Relaxed structures from a DFT study of these cases:
- atomic Cl on the Ni/Si-terminated NiSi(111) surface; axes b < a < c, 1.3 Cl atoms/nm²
- subsurface interstitial Cl under the Ni/Si-terminated NiSi(111) surface; axes b < a < c, 1.3 Cl atoms/nm²
- inward diffusion of Cl at the Ni/Si-terminated NiSi(111) surface; axes b < a < c, 1.3 Cl atoms/nm²
- outward diffusion of Cl at the Ni/Si-terminated NiSi(111) surface; axes b < a < c, 1.3 Cl atoms/nm²
- the transition state for diffusion of Cl into the Ni/Si-terminated NiSi(111) surface; axes b < a < c, 1.3 Cl atoms/nm²

They can include metastable forms, forms that only their symmetry keeps from distorting, and reference structures, such as a clean host or a free molecule. Many lattices were held, and may come from another functional. Learned potentials proposed many of the starting structures, and made any amorphous part.

A slab (1 Cl, 36 Ni and 40 Si atoms), relaxed in rev-vdW-DF2 with the first 26 atoms held:
77
Lattice="10.154 0 0 -0.47 7.5943 0 0 0 24.3" pbc="T T F"
Si 8.977 0.833 5.5
Si 3.665 4.63 5.5
Ni 1.128 0.699 5.714
Ni 5.97 4.496 5.714
Si 5.958 2.223 5.849
Si 0.646 6.02 5.849
Si 3.379 1.497 5.925
Si 8.221 5.294 5.925
Ni 8.209 3.022 6.06
Ni 2.897 6.819 6.06
Si 0.36 2.887 6.274
Si 5.202 6.684 6.274
Ni 7.278 0.711 7.01
Ni 1.966 4.508 7.01
Ni 4.285 3.147 7.279
Ni 9.127 6.944 7.279
Si 1.049 0.97 8.015
Si 5.891 4.768 8.015
Ni 3.354 0.836 8.229
Ni 8.196 4.633 8.229
Si 5.605 1.635 8.44
Si 8.184 2.361 8.365
Si 0.293 5.432 8.44
Si 2.872 6.158 8.365
Ni 0.281 3.159 8.575
Ni 5.123 6.956 8.575
Si 2.585 3.021 8.768
Si 7.426 6.819 8.773
Ni 4.191 4.652 9.543
Ni 9.502 0.852 9.552
Ni 6.486 3.295 9.814
Ni 1.186 7.096 9.811
Si 3.231 1.137 10.538
Si 8.076 4.934 10.515
Ni 5.546 1.002 10.719
Ni 0.238 4.797 10.738
Si 7.802 1.767 10.949
Si 0.222 2.515 10.9
Si 5.044 6.321 10.9
Si 2.49 5.574 10.967
Ni 2.444 3.312 11.074
Ni 7.317 7.095 11.093
Si 4.759 3.197 11.317
Si 9.644 6.976 11.318
Ni 6.367 4.825 12.039
Ni 1.572 1.023 12.108
Ni 8.662 3.456 12.258
Ni 3.371 7.242 12.293
Si 5.423 1.288 13.012
Si 0.154 5.044 13.071
Ni 7.767 1.156 13.243
Ni 2.462 4.954 13.291
Si 10.007 1.98 13.441
Si 2.504 2.668 13.426
Si 7.287 6.459 13.392
Si 4.685 5.749 13.536
Ni 4.668 3.474 13.581
Ni 9.509 7.249 13.59
Si 6.958 3.324 13.802
Si 1.654 7.123 13.867
Ni 8.585 4.933 14.531
Ni 5.714 7.383 14.784
Ni 0.812 3.572 14.888
Cl 4.451 1.013 15.443
Ni 9.868 1.316 15.617
Si 7.575 1.439 15.634
Si 2.225 5.25 15.639
Ni 4.614 5.228 15.911
Ni 6.726 3.626 16.021
Si 6.918 5.899 16
Si 9.257 6.674 15.977
Ni 1.263 7.35 16.163
Si 9.024 3.383 16.272
Si 1.653 2.13 16.413
Si 4.67 3.25 16.959
Si 3.395 6.776 17.127
Ni 3.421 1.433 17.407

A slab (1 Cl, 36 Ni and 40 Si atoms), relaxed in rev-vdW-DF2 with the first 26 atoms held:
77
Lattice="10.154 0 0 -0.47 7.5943 0 0 0 24.3" pbc="T T F"
Si 8.977 0.833 5.5
Si 3.665 4.63 5.5
Ni 1.128 0.699 5.714
Ni 5.97 4.496 5.714
Si 5.958 2.223 5.849
Si 0.646 6.02 5.849
Si 3.379 1.497 5.925
Si 8.221 5.294 5.925
Ni 8.209 3.022 6.06
Ni 2.897 6.819 6.06
Si 0.36 2.887 6.274
Si 5.202 6.684 6.274
Ni 7.278 0.711 7.01
Ni 1.966 4.508 7.01
Ni 4.285 3.147 7.279
Ni 9.127 6.944 7.279
Si 1.049 0.97 8.015
Si 5.891 4.768 8.015
Ni 3.354 0.836 8.229
Ni 8.196 4.633 8.229
Si 5.605 1.635 8.44
Si 8.184 2.361 8.365
Si 0.293 5.432 8.44
Si 2.872 6.158 8.365
Ni 0.281 3.159 8.575
Ni 5.123 6.956 8.575
Si 2.586 3.023 8.773
Si 7.425 6.822 8.779
Ni 9.496 0.853 9.555
Ni 4.199 4.645 9.552
Ni 6.509 3.292 9.817
Ni 1.175 7.093 9.81
Si 3.236 1.125 10.534
Si 8.09 4.938 10.523
Ni 5.563 0.99 10.706
Ni 0.257 4.804 10.763
Si 0.22 2.524 10.886
Si 2.51 5.59 10.94
Si 5.058 6.32 10.885
Si 7.808 1.767 10.998
Ni 2.487 3.314 11.093
Ni 7.317 7.104 11.112
Si 4.797 3.153 11.305
Si 9.634 6.984 11.331
Ni 6.369 4.821 12.032
Ni 1.559 1.028 12.084
Ni 8.679 3.463 12.274
Ni 3.384 7.253 12.283
Si 5.519 1.193 13.009
Si 0.113 5.096 13.091
Ni 2.444 4.997 13.256
Ni 7.791 1.143 13.366
Si 2.187 2.804 13.361
Si 7.246 6.454 13.425
Si 9.984 1.966 13.479
Ni 4.691 3.508 13.544
Si 4.667 5.772 13.518
Ni 9.488 7.258 13.614
Si 6.968 3.334 13.812
Si 1.647 7.119 13.819
Ni 8.553 4.924 14.543
Cl 3.672 2.005 14.865
Ni 0.667 3.631 14.946
Ni 5.552 7.372 14.863
Ni 9.681 1.295 15.622
Si 7.306 1.457 15.734
Si 2.2 5.26 15.671
Ni 4.569 5.217 15.852
Ni 6.63 3.683 16.035
Si 6.909 5.929 15.999
Si 9.28 6.643 15.972
Ni 1.272 7.416 16.052
Si 8.882 3.349 16.298
Si 3.621 7.152 16.521
Si 1.376 2.167 16.581
Si 4.617 3.258 17
Ni 3.308 1.488 17.343

A slab (1 Cl, 36 Ni and 40 Si atoms), relaxed in rev-vdW-DF2 with the first 26 atoms held:
77
Lattice="10.154 0 0 -0.47 7.5943 0 0 0 24.3" pbc="T T F"
Si 8.977 0.833 5.5
Si 3.665 4.63 5.5
Ni 1.128 0.699 5.714
Ni 5.97 4.496 5.714
Si 5.958 2.223 5.849
Si 0.646 6.02 5.849
Si 3.379 1.497 5.925
Si 8.221 5.294 5.925
Ni 8.209 3.022 6.06
Ni 2.897 6.819 6.06
Si 0.36 2.887 6.274
Si 5.202 6.684 6.274
Ni 7.278 0.711 7.01
Ni 1.966 4.508 7.01
Ni 4.285 3.147 7.279
Ni 9.127 6.944 7.279
Si 1.049 0.97 8.015
Si 5.891 4.768 8.015
Ni 3.354 0.836 8.229
Ni 8.196 4.633 8.229
Si 5.605 1.635 8.44
Si 8.184 2.361 8.365
Si 0.293 5.432 8.44
Si 2.872 6.158 8.365
Ni 0.281 3.159 8.575
Ni 5.123 6.956 8.575
Si 2.586 3.035 8.79
Si 7.43 6.831 8.779
Ni 9.508 0.858 9.569
Ni 4.204 4.613 9.583
Ni 6.499 3.284 9.837
Ni 1.176 7.093 9.804
Si 3.22 1.148 10.497
Si 8.14 4.949 10.494
Ni 5.574 0.956 10.723
Ni 0.278 4.826 10.774
Si 5.088 6.321 10.816
Si 0.232 2.557 10.878
Si 2.527 5.582 10.936
Si 7.834 1.785 10.972
Ni 2.51 3.305 11.135
Ni 7.322 7.111 11.108
Si 4.827 3.011 11.386
Si 9.637 7.002 11.359
Ni 1.513 1.068 12.025
Ni 6.506 4.864 11.997
Ni 3.323 7.328 12.228
Ni 8.74 3.486 12.27
Si 5.566 1.001 13.103
Si 0.101 5.11 13.108
Ni 2.336 5.037 13.233
Ni 7.867 1.13 13.264
Cl 4.718 4.969 13.266
Si -0.112 2.012 13.543
Si 2.472 2.673 13.45
Si 7.298 6.511 13.493
Ni 9.524 7.299 13.675
Si 7.167 3.241 13.846
Si 1.611 7.267 13.781
Ni 4.907 2.957 13.898
Si 3.9 6.614 14.45
Ni 8.59 4.993 14.606
Ni 3.711 1.142 14.794
Ni 0.833 3.659 14.903
Ni 5.781 7.535 15.159
Ni -0.084 1.477 15.825
Si 7.781 1.454 15.783
Si 2.267 5.253 15.789
Ni 6.681 3.606 16.012
Ni 1.381 7.448 16.037
Si 7.006 5.887 16.13
Si 9.307 6.848 16.068
Si 2.127 2.171 16.174
Si 4.392 3.131 16.205
Si 9.032 3.472 16.339
Ni 4.691 5.412 16.251
Si 3.568 7.353 16.859

A slab (1 Cl, 36 Ni and 40 Si atoms), relaxed in rev-vdW-DF2 with the first 26 atoms held:
77
Lattice="10.154 0 0 -0.47 7.5943 0 0 0 24.3" pbc="T T F"
Si 8.977 0.833 5.5
Si 3.665 4.63 5.5
Ni 1.128 0.699 5.714
Ni 5.97 4.496 5.714
Si 5.958 2.223 5.849
Si 0.646 6.02 5.849
Si 3.379 1.497 5.925
Si 8.221 5.294 5.925
Ni 8.209 3.022 6.06
Ni 2.897 6.819 6.06
Si 0.36 2.887 6.274
Si 5.202 6.684 6.274
Ni 7.278 0.711 7.01
Ni 1.966 4.508 7.01
Ni 4.285 3.147 7.279
Ni 9.127 6.944 7.279
Si 1.049 0.97 8.015
Si 5.891 4.768 8.015
Ni 3.354 0.836 8.229
Ni 8.196 4.633 8.229
Si 5.605 1.635 8.44
Si 8.184 2.361 8.365
Si 0.293 5.432 8.44
Si 2.872 6.158 8.365
Ni 0.281 3.159 8.575
Ni 5.123 6.956 8.575
Si 2.59 3.021 8.764
Si 7.426 6.821 8.778
Ni 9.499 0.861 9.547
Ni 4.202 4.656 9.571
Ni 6.484 3.292 9.826
Ni 1.181 7.099 9.784
Si 3.274 1.132 10.503
Si 8.091 4.933 10.511
Ni 5.564 1.013 10.789
Ni 0.276 4.817 10.753
Si 0.234 2.549 10.868
Si 5.058 6.33 10.915
Si 7.807 1.772 10.962
Si 2.51 5.582 10.952
Ni 2.493 3.276 11.06
Ni 7.321 7.098 11.109
Si 9.626 7.009 11.311
Si 4.79 3.19 11.391
Ni 1.526 1.004 11.968
Ni 6.406 4.819 12.046
Ni 8.708 3.447 12.275
Ni 3.397 7.285 12.311
Si -0.103 5.163 12.973
Si 5.48 1.27 13.143
Ni 7.799 1.146 13.28
Si 2.581 2.576 13.363
Si 10.023 1.963 13.452
Si 4.775 5.76 13.49
Si 7.259 6.476 13.473
Ni 4.787 3.445 13.7
Ni 9.522 7.294 13.663
Si 7.065 3.329 13.813
Cl 1.946 5.084 13.898
Si 1.653 7.553 13.894
Ni 8.612 4.985 14.657
Ni 3.819 1.185 14.796
Ni 0.665 3.579 14.839
Ni 5.611 7.43 14.896
Si 7.565 1.404 15.683
Ni 9.928 1.422 15.729
Ni 4.83 5.182 15.719
Ni 6.733 3.6 15.996
Si 2.021 2.206 16.144
Si 4.42 3.055 16.075
Si 6.934 5.924 16.085
Si 3.49 6.833 16.085
Si 9.161 6.854 16.123
Ni 1.321 7.489 16.119
Si 8.96 3.369 16.447
Ni 2.531 4.552 16.448
Si 0.389 5.068 16.855

A slab (1 Cl, 36 Ni and 40 Si atoms), relaxed in rev-vdW-DF2 with the first 26 atoms held:
77
Lattice="10.154 0 0 -0.47 7.5943 0 0 0 24.3" pbc="T T F"
Si 8.977 0.833 5.5
Si 3.665 4.63 5.5
Ni 1.128 0.699 5.714
Ni 5.97 4.496 5.714
Si 5.958 2.223 5.849
Si 0.646 6.02 5.849
Si 3.379 1.497 5.925
Si 8.221 5.294 5.925
Ni 8.209 3.022 6.06
Ni 2.897 6.819 6.06
Si 0.36 2.887 6.274
Si 5.202 6.684 6.274
Ni 7.278 0.711 7.01
Ni 1.966 4.508 7.01
Ni 4.285 3.147 7.279
Ni 9.127 6.944 7.279
Si 1.049 0.97 8.015
Si 5.891 4.768 8.015
Ni 3.354 0.836 8.229
Ni 8.196 4.633 8.229
Si 5.605 1.635 8.44
Si 8.184 2.361 8.365
Si 0.293 5.432 8.44
Si 2.872 6.158 8.365
Ni 0.281 3.159 8.575
Ni 5.123 6.956 8.575
Si 2.583 3.028 8.779
Si 7.432 6.819 8.764
Ni 9.515 0.868 9.592
Ni 4.187 4.655 9.552
Ni 6.485 3.296 9.801
Ni 1.181 7.101 9.8
Si 3.214 1.161 10.521
Si 8.102 4.922 10.543
Ni 5.538 1.015 10.738
Ni 0.247 4.822 10.678
Si 0.21 2.563 10.922
Si 2.465 5.566 10.95
Si 5.045 6.334 10.875
Si 7.789 1.777 10.97
Ni 2.447 3.312 11.115
Ni 7.298 7.11 11.054
Si 4.769 3.177 11.324
Si 9.632 6.961 11.346
Ni 1.507 0.992 12.044
Ni 6.349 4.813 12.017
Ni 3.349 7.268 12.232
Ni 8.639 3.414 12.28
Si 5.423 1.266 13.063
Ni 2.458 4.961 13.221
Ni 7.778 1.188 13.344
Si 7.227 6.543 13.303
Si 2.36 2.691 13.434
Si 4.606 5.729 13.426
Si 10.024 1.936 13.527
Ni 4.634 3.432 13.625
Ni 9.533 7.276 13.708
Si 6.91 3.288 13.779
Cl 9.637 4.951 13.752
Si 1.692 7.116 13.776
Ni 3.687 1.163 14.558
Ni 5.493 7.408 14.77
Ni 0.783 3.578 14.978
Si 6.856 5.583 15.362
Si 2.251 5.228 15.616
Ni 4.589 5.146 15.664
Si 7.488 1.36 15.826
Ni 9.843 1.455 15.815
Ni 6.575 3.468 15.977
Ni 1.366 7.428 15.963
Si 2.048 2.092 16.064
Si 4.368 2.918 16.053
Si 3.686 7.195 16.316
Si 9.356 6.897 16.36
Si 8.87 3.414 16.509
Ni 7.969 5.406 17.179
Si 6.027 7.041 17.196

A slab (1 Cl, 36 Ni and 40 Si atoms), relaxed in rev-vdW-DF2 with the first 26 atoms held:
77
Lattice="10.154 0 0 -0.47 7.5943 0 0 0 24.3" pbc="T T F"
Si 8.977 0.833 5.5
Si 3.665 4.63 5.5
Ni 1.128 0.699 5.714
Ni 5.97 4.496 5.714
Si 5.958 2.223 5.849
Si 0.646 6.02 5.849
Si 3.379 1.497 5.925
Si 8.221 5.294 5.925
Ni 8.209 3.022 6.06
Ni 2.897 6.819 6.06
Si 0.36 2.887 6.274
Si 5.202 6.684 6.274
Ni 7.278 0.711 7.01
Ni 1.966 4.508 7.01
Ni 4.285 3.147 7.279
Ni 9.127 6.944 7.279
Si 1.049 0.97 8.015
Si 5.891 4.768 8.015
Ni 3.354 0.836 8.229
Ni 8.196 4.633 8.229
Si 5.605 1.635 8.44
Si 8.184 2.361 8.365
Si 0.293 5.432 8.44
Si 2.872 6.158 8.365
Ni 0.281 3.159 8.575
Ni 5.123 6.956 8.575
Si 2.584 3.021 8.794
Si 7.43 6.819 8.781
Ni 4.188 4.659 9.543
Ni 9.512 0.853 9.551
Ni 6.506 3.294 9.81
Ni 1.181 7.091 9.807
Si 3.256 1.136 10.528
Si 8.077 4.943 10.533
Ni 5.577 1.015 10.67
Ni 0.237 4.795 10.749
Si 7.827 1.766 10.94
Si 0.233 2.522 10.886
Si 5.079 6.312 10.897
Si 2.479 5.552 10.96
Ni 2.478 3.296 11.145
Ni 7.305 7.095 11.114
Si 4.777 3.233 11.288
Si 9.632 6.978 11.329
Ni 1.543 1.021 12.062
Ni 6.383 4.772 12.08
Ni 3.347 7.19 12.239
Ni 8.701 3.449 12.269
Si 0.158 5.072 13.068
Cl 5.281 1.208 13.216
Ni 7.828 1.158 13.225
Ni 2.462 4.949 13.313
Si 7.289 6.473 13.441
Si 9.987 1.947 13.512
Si 2.35 2.688 13.496
Si 4.707 5.717 13.491
Ni 9.552 7.262 13.619
Ni 4.698 3.474 13.658
Si 1.678 7.124 13.815
Si 7.073 3.356 13.858
Ni 8.619 4.973 14.551
Ni 3.618 1.21 14.723
Ni 0.68 3.616 14.886
Ni 5.633 7.339 14.936
Si 7.667 1.341 15.606
Si 2.172 5.215 15.681
Ni 4.56 5.197 15.736
Ni 9.929 1.373 15.787
Ni 6.606 3.531 16.023
Si 9.301 6.714 15.988
Ni 1.373 7.41 16.023
Si 1.979 2.129 16.119
Si 4.24 3.039 16.124
Si 6.923 5.789 16.079
Si 8.951 3.44 16.332
Si 3.661 7.172 16.417
Si 5.694 1.317 17.001

A slab (1 Cl, 36 Ni and 40 Si atoms), relaxed in rev-vdW-DF2 with the first 26 atoms held:
77
Lattice="10.154 0 0 -0.47 7.5943 0 0 0 24.3" pbc="T T F"
Si 8.977 0.833 5.5
Si 3.665 4.63 5.5
Ni 1.128 0.699 5.714
Ni 5.97 4.496 5.714
Si 5.958 2.223 5.849
Si 0.646 6.02 5.849
Si 3.379 1.497 5.925
Si 8.221 5.294 5.925
Ni 8.209 3.022 6.06
Ni 2.897 6.819 6.06
Si 0.36 2.887 6.274
Si 5.202 6.684 6.274
Ni 7.278 0.711 7.01
Ni 1.966 4.508 7.01
Ni 4.285 3.147 7.279
Ni 9.127 6.944 7.279
Si 1.049 0.97 8.015
Si 5.891 4.768 8.015
Ni 3.354 0.836 8.229
Ni 8.196 4.633 8.229
Si 5.605 1.635 8.44
Si 8.184 2.361 8.365
Si 0.293 5.432 8.44
Si 2.872 6.158 8.365
Ni 0.281 3.159 8.575
Ni 5.123 6.956 8.575
Si 2.585 3.022 8.784
Si 7.428 6.82 8.771
Ni 4.188 4.648 9.55
Ni 9.507 0.853 9.554
Ni 6.494 3.292 9.802
Ni 1.186 7.089 9.801
Si 3.246 1.136 10.525
Si 8.087 4.936 10.516
Ni 0.25 4.801 10.744
Ni 5.566 1.005 10.758
Si 7.817 1.778 10.946
Si 0.221 2.534 10.882
Si 5.061 6.325 10.882
Si 2.5 5.573 10.967
Ni 2.478 3.305 11.116
Ni 7.316 7.098 11.085
Si 4.793 3.176 11.32
Si 9.635 6.97 11.314
Ni 1.53 1.026 12.03
Ni 6.381 4.811 12.026
Ni 8.694 3.463 12.271
Ni 3.382 7.263 12.28
Si 5.424 1.282 13.092
Si 0.142 5.075 13.074
Ni 7.736 1.139 13.226
Ni 2.46 4.946 13.292
Si 2.402 2.666 13.442
Si 7.248 6.469 13.407
Si 9.981 1.954 13.485
Si 4.697 5.741 13.451
Ni 4.667 3.462 13.612
Ni 9.509 7.267 13.594
Si 6.99 3.316 13.774
Si 1.667 7.119 13.758
Ni 8.572 4.972 14.55
Ni 3.726 1.171 14.622
Ni 5.569 7.403 14.842
Ni 0.715 3.618 14.869
Si 7.519 1.389 15.634
Ni 9.901 1.372 15.716
Si 2.217 5.21 15.679
Ni 4.591 5.164 15.674
Ni 1.352 7.41 15.931
Si 2.026 2.108 16.015
Si 4.472 2.94 15.976
Ni 6.676 3.618 15.959
Si 6.877 5.898 15.998
Si 9.295 6.733 15.95
Si 8.943 3.37 16.243
Si 3.699 7.177 16.262
Cl 4.387 0.041 18.293

A slab (1 Cl, 36 Ni and 40 Si atoms), relaxed in rev-vdW-DF2 with the first 26 atoms held:
77
Lattice="10.154 0 0 -0.47 7.5943 0 0 0 24.3" pbc="T T F"
Si 8.977 0.833 5.5
Si 3.665 4.63 5.5
Ni 1.128 0.699 5.714
Ni 5.97 4.496 5.714
Si 5.958 2.223 5.849
Si 0.646 6.02 5.849
Si 3.379 1.497 5.925
Si 8.221 5.294 5.925
Ni 8.209 3.022 6.06
Ni 2.897 6.819 6.06
Si 0.36 2.887 6.274
Si 5.202 6.684 6.274
Ni 7.278 0.711 7.01
Ni 1.966 4.508 7.01
Ni 4.285 3.147 7.279
Ni 9.127 6.944 7.279
Si 1.049 0.97 8.015
Si 5.891 4.768 8.015
Ni 3.354 0.836 8.229
Ni 8.196 4.633 8.229
Si 5.605 1.635 8.44
Si 8.184 2.361 8.365
Si 0.293 5.432 8.44
Si 2.872 6.158 8.365
Ni 0.281 3.159 8.575
Ni 5.123 6.956 8.575
Si 2.585 3.037 8.775
Si 7.429 6.818 8.764
Ni 9.506 0.855 9.558
Ni 4.192 4.643 9.574
Ni 6.481 3.28 9.806
Ni 1.167 7.1 9.796
Si 3.246 1.174 10.495
Si 8.097 4.92 10.524
Ni 5.58 1.004 10.788
Ni 0.244 4.811 10.78
Si 5.101 6.31 10.848
Si 7.829 1.793 10.939
Si 0.227 2.535 10.889
Si 2.482 5.585 10.925
Ni 2.482 3.304 11.101
Ni 7.296 7.109 11.072
Si 9.629 6.985 11.341
Si 4.811 3.158 11.374
Ni 1.523 1.027 12.018
Ni 6.464 4.778 12.05
Ni 3.336 7.372 12.193
Ni 8.736 3.448 12.294
Si 0.035 5.082 13.142
Ni 7.815 1.128 13.243
Si 5.51 1.218 13.181
Ni 2.218 4.892 13.223
Si 7.431 6.518 13.294
Si 2.467 2.619 13.419
Si -0.093 1.983 13.532
Cl 4.171 5.75 13.492
Ni 4.823 3.402 13.703
Ni 9.534 7.297 13.665
Si 7.132 3.168 13.846
Si 1.661 7.2 13.798
Ni 3.811 1.17 14.66
Ni 8.593 5.001 14.728
Si 6.137 5.212 14.7
Ni 0.835 3.607 14.938
Ni 5.709 7.434 15.274
Si 7.775 1.358 15.722
Ni -0.069 1.381 15.791
Si 2.315 5.184 15.773
Si 9.44 6.742 16.05
Ni 1.485 7.397 16.017
Si 2.164 2.101 16.087
Si 4.527 2.939 16.119
Ni 6.838 3.574 16.127
Si 9.128 3.384 16.361
Ni 4.726 5.183 16.426
Si 3.702 7.224 16.475
Si 7.142 5.956 16.813

A slab (1 Cl, 36 Ni and 40 Si atoms), relaxed in rev-vdW-DF2 with the first 26 atoms held:
77
Lattice="10.154 0 0 -0.47 7.5943 0 0 0 24.3" pbc="T T F"
Si 8.977 0.833 5.5
Si 3.665 4.63 5.5
Ni 1.128 0.699 5.714
Ni 5.97 4.496 5.714
Si 5.958 2.223 5.849
Si 0.646 6.02 5.849
Si 3.379 1.497 5.925
Si 8.221 5.294 5.925
Ni 8.209 3.022 6.06
Ni 2.897 6.819 6.06
Si 0.36 2.887 6.274
Si 5.202 6.684 6.274
Ni 7.278 0.711 7.01
Ni 1.966 4.508 7.01
Ni 4.285 3.147 7.279
Ni 9.127 6.944 7.279
Si 1.049 0.97 8.015
Si 5.891 4.768 8.015
Ni 3.354 0.836 8.229
Ni 8.196 4.633 8.229
Si 5.605 1.635 8.44
Si 8.184 2.361 8.365
Si 0.293 5.432 8.44
Si 2.872 6.158 8.365
Ni 0.281 3.159 8.575
Ni 5.123 6.956 8.575
Si 2.578 3.001 8.723
Si 7.422 6.817 8.79
Ni 4.202 4.628 9.507
Ni 9.478 0.862 9.557
Ni 6.469 3.296 9.827
Ni 1.165 7.107 9.795
Si 3.227 1.15 10.497
Si 8.045 4.94 10.569
Ni 0.242 4.807 10.746
Ni 5.565 1.017 10.831
Si 2.518 5.547 10.788
Si 0.175 2.532 10.91
Si 5.061 6.29 10.936
Si 7.79 1.797 10.971
Ni 2.429 3.244 10.969
Ni 7.28 7.108 11.122
Si 4.758 3.199 11.343
Si 9.625 6.994 11.325
Ni 1.498 1.033 12.067
Ni 3.337 7.285 12.081
Ni 6.373 4.857 12.182
Ni 8.656 3.5 12.325
Ni 2.261 4.689 12.858
Si 0.084 5.157 13.024
Si 5.34 1.206 13.28
Ni 7.694 1.181 13.257
Si 2.549 2.609 13.444
Si 9.908 1.977 13.47
Si 7.31 6.543 13.479
Ni 4.701 3.418 13.591
Ni 9.524 7.299 13.627
Si 7.045 3.332 13.934
Cl 2.967 6.281 14.004
Si 1.88 0.446 14.328
Si 5.258 5.441 14.341
Ni 0.719 3.657 14.659
Ni 8.722 5.099 14.655
Ni 5.788 7.559 15.141
Ni 3.865 1.589 15.229
Ni 0.055 1.441 15.729
Si 7.834 1.538 15.691
Si 4.927 3.365 16.026
Si 9.669 6.79 16.077
Ni 7.111 3.827 16.15
Si 2.039 2.632 16.251
Si 7.3 6.132 16.287
Si 9.335 3.506 16.366
Ni 2.133 0.038 16.509
Ni 5.055 5.519 16.606
Si 3.987 7.515 16.687
Si 2.681 5.381 16.806
